Relaxed surfaces of CsRbN10Hf4Zr4 (P2/m)

Miller indices refer to the conventional cell with roughly a = 5.7 Å, b = 3.3 Å, c = 14.9 Å, beta = 97.3°. A slab's termination, or an adsorbate's site, needn't be the most stable one. Unless it was free, the lattice is the bulk crystal's, which may come from another functional.

A (10-3) slab (3 Cs, 12 Hf, 30 N, 3 Rb and 12 Zr atoms), relaxed in r2SCAN with the first 24 atoms held:
60
Lattice="3.2711 0 0 0 21.1622 0 0 0 28.1495" pbc="T T F"
Hf 0 13.428 12.006
N 1.636 14.762 12.02
N 0 0.331 12.16
Hf 1.636 1.68 12.186
N 0 3.344 12.529
Zr 1.636 4.98 12.842
N 0 6.545 13.085
Cs 0 17.126 13.085
Zr 1.636 8.109 13.329
N 0 9.745 13.641
Hf 1.636 11.409 13.985
N 0 12.758 14.011
N 1.636 19.489 14.15
Hf 0 20.824 14.164
N 1.636 1.33 14.512
Zr 0 2.963 14.827
N 1.636 4.526 15.07
Rb 1.636 15.107 15.07
Zr 0 6.089 15.313
N 1.636 7.723 15.628
Hf 0 9.391 15.976
N 1.636 10.725 15.99
N 0 17.457 16.129
Hf 1.636 18.806 16.155
Cs 0 1.668 7.504
N 0 4.465 8.252
Hf 1.636 5.746 8.484
N 0 7.386 8.592
Zr 1.636 8.954 8.997
N 0 10.558 9.086
Zr 1.636 12.1 9.509
N 0 13.559 9.7
Hf 1.636 15.453 10.066
N 0 16.651 10.079
N 1.636 2.389 10.163
Hf 0 3.666 10.247
N 1.636 5.381 10.545
Rb 1.636 19.309 10.527
Zr 0 7.031 10.905
N 1.636 8.556 11.124
Zr 0 10.086 11.376
N 1.636 11.749 11.618
N 0 20.476 16.536
Zr 1.636 0.981 16.779
N 0 2.513 17.032
Zr 1.636 4.037 17.249
N 0 5.685 17.608
Cs 0 12.867 17.847
Hf 1.636 7.415 17.921
N 0 8.683 17.993
N 1.636 15.573 18.057
Hf 0 16.768 18.068
N 1.636 18.667 18.446
Zr 0 20.127 18.645
N 1.636 0.506 19.069
Zr 0 2.11 19.158
N 1.636 3.675 19.557
Hf 0 5.324 19.671
N 1.636 6.594 19.9
Rb 1.636 9.295 20.645

A (111) slab (4 Cs, 16 Hf, 40 N, 4 Rb and 16 Zr atoms), relaxed in r2SCAN with the first 28 atoms held:
80
Lattice="6.5385 0 0 -0.0051 15.3125 0 0 0 27.352" pbc="T T F"
Zr -0.002 6.892 11.856
Zr 3.267 6.891 11.856
Hf 1.64 12.281 12.259
Hf 4.905 12.287 12.258
N 1.628 5.331 12.43
N 4.901 5.332 12.433
N 0.003 10.681 12.825
N 3.269 10.68 12.822
Hf 3.265 3.725 12.997
Hf 6.53 3.73 12.996
Zr 1.633 9.12 13.399
Zr 4.903 9.121 13.399
N 1.631 2.576 13.679
N 4.895 2.563 13.673
Cs 0 0 14
Rb 3.269 0 14
N -0.003 7.656 14
N 3.267 7.656 14
N 1.639 12.75 14.327
N 4.903 12.737 14.32
Zr 1.63 6.192 14.6
Zr 4.9 6.193 14.601
Hf 0.004 11.582 15.004
Hf 3.269 11.587 15.003
N 3.265 4.633 15.178
N 6.53 4.632 15.175
N 1.632 9.981 15.567
N 4.905 9.982 15.569
Cs 3.074 4.291 6.6
Rb 5.873 0.671 7.26
N 4.938 3.367 8.254
N -0.002 8.771 8.784
N 3.271 8.775 8.789
N 1.592 13.898 8.78
N 4.894 14.023 8.909
Zr 1.63 7.567 9.189
Zr 4.902 7.554 9.213
Hf 6.509 13.018 9.536
Hf 3.252 13.053 9.517
N 3.25 6.026 9.733
N 0.021 6.059 9.812
Hf 4.928 4.266 9.951
N 1.634 11.28 10.206
N 4.904 11.3 10.177
Cs 1.65 0.857 10.527
Hf 1.635 4.536 10.468
Zr -0.003 9.96 10.479
Zr 3.273 9.969 10.473
Rb 4.899 0.849 10.824
N 0.057 3.337 10.982
N 3.227 3.351 10.973
N 1.634 8.351 11.238
N 4.903 8.363 11.23
N 0.002 13.414 11.589
N 3.263 13.433 11.586
Hf 1.632 2.994 15.662
Hf 4.896 2.96 15.703
Zr 3.277 8.359 16.124
Zr 6.525 8.357 16.136
N 0.019 1.879 16.433
N 3.24 1.857 16.421
N 1.635 6.892 16.738
N 4.897 6.872 16.739
N 0.004 11.927 17.136
N 3.267 11.924 17.14
Rb 1.655 14.484 17.084
Zr 3.296 5.365 17.339
Zr 6.502 5.367 17.335
Hf 1.634 10.701 17.538
Hf 4.905 10.706 17.53
N 4.897 3.935 17.849
N 1.632 3.923 17.857
N 0.004 9.223 18.319
N 3.266 9.214 18.302
Hf 0.113 2.399 18.367
Hf 3.148 2.389 18.36
Zr 1.629 7.817 18.703
Zr 4.9 7.824 18.711
N 1.63 1.308 19.056
Cs 4.938 14.119 19.303

A (10-2) slab (3 Cs, 12 Hf, 30 N, 3 Rb and 12 Zr atoms), relaxed in r2SCAN with the first 29 atoms held:
60
Lattice="3.2711 0 0 0 17.5797 0 0 0 30.5997" pbc="T T F"
N 0 10.498 12.467
Hf 1.636 9.178 12.746
N 0 7.48 12.788
Zr 1.636 5.815 12.852
N 0 4.236 12.969
Rb 1.636 13.026 12.969
N 0 0.992 13.15
Zr 1.636 2.656 13.085
Hf 1.636 16.874 13.191
N 0 15.554 13.47
N 1.636 8.965 14.854
Hf 0 7.662 15.142
Zr 0 4.296 15.242
N 1.636 5.958 15.18
N 1.636 2.718 15.358
Cs 0 11.508 15.358
Zr 0 1.14 15.474
N 1.636 17.058 15.536
Hf 0 15.354 15.574
N 1.636 14.051 15.862
N 0 7.462 17.246
Hf 1.636 6.142 17.525
Zr 1.636 2.779 17.631
N 0 4.444 17.566
N 0 1.2 17.747
Rb 1.636 9.99 17.747
N 0 15.536 17.928
Zr 1.636 17.2 17.863
Hf 1.636 13.838 17.97
Rb 1.636 17.015 6.871
Zr 1.636 5.645 8.411
N 0 6.905 8.372
N 0 3.955 8.462
N 0 1.045 8.647
Hf 1.636 2.417 8.667
Cs 0 14.481 9.791
N 1.636 11.978 10.208
Zr 0 7.519 10.351
Hf 0 10.793 10.444
N 1.636 8.934 10.484
N 1.636 5.789 10.556
N 1.636 2.474 10.741
Hf 0 0.688 10.763
Zr 0 4.143 10.772
N 1.636 17.05 11.08
N 0 12.518 18.207
N 1.636 5.965 19.613
N 1.636 2.949 19.931
Hf 0 4.742 19.92
Zr 0 1.242 19.973
N 1.636 17.213 20.116
Hf 0 12.204 20.25
N 1.636 14.099 20.226
Zr 0 15.531 20.231
N 1.636 11.03 20.504
Cs 0 8.393 21.098
Hf 1.636 3.089 22.026
N 0 4.335 21.966
Zr 1.636 17.524 22.247
N 0 1.408 22.297

A (10-1) slab (2 Cs, 8 Hf, 20 N, 2 Rb and 8 Zr atoms), relaxed in r2SCAN with the first 18 atoms held:
40
Lattice="3.2711 0 0 0 15.3087 0 0 0 29.4709" pbc="T T F"
Hf 0 2.329 12.367
Zr 1.636 7.726 12.759
N 1.636 1.181 13.047
N 0 6.262 13.362
Cs 0 13.916 13.362
N 1.636 11.343 13.678
Zr 1.636 4.798 13.966
Hf 0 10.195 14.358
N 0 3.237 14.547
N 1.636 8.588 14.925
Hf 1.636 1.636 15.116
Zr 0 7.028 15.503
N 0 0.469 15.793
N 1.636 5.565 16.106
Rb 1.636 13.22 16.106
N 0 10.662 16.419
Zr 0 4.103 16.709
Hf 1.636 9.495 17.096
N 1.636 12.282 8.145
Hf 0 11.384 8.817
Rb 1.636 14.549 9.453
N 1.636 9.697 9.612
Zr 0 8.402 10.196
N 1.636 6.848 10.621
N 0 12.013 10.859
Zr 0 5.459 11.349
Hf 1.636 10.939 11.565
N 1.636 3.903 11.857
N 0 9.255 12.177
N 1.636 2.56 17.286
N 0 7.935 17.622
Hf 0 0.864 17.889
Zr 1.636 6.363 18.121
N 1.636 15.099 18.608
N 0 4.973 18.854
Zr 1.636 3.422 19.261
N 0 2.111 19.849
Cs 0 12.472 20.142
Hf 1.636 0.454 20.632
N 0 14.86 21.326
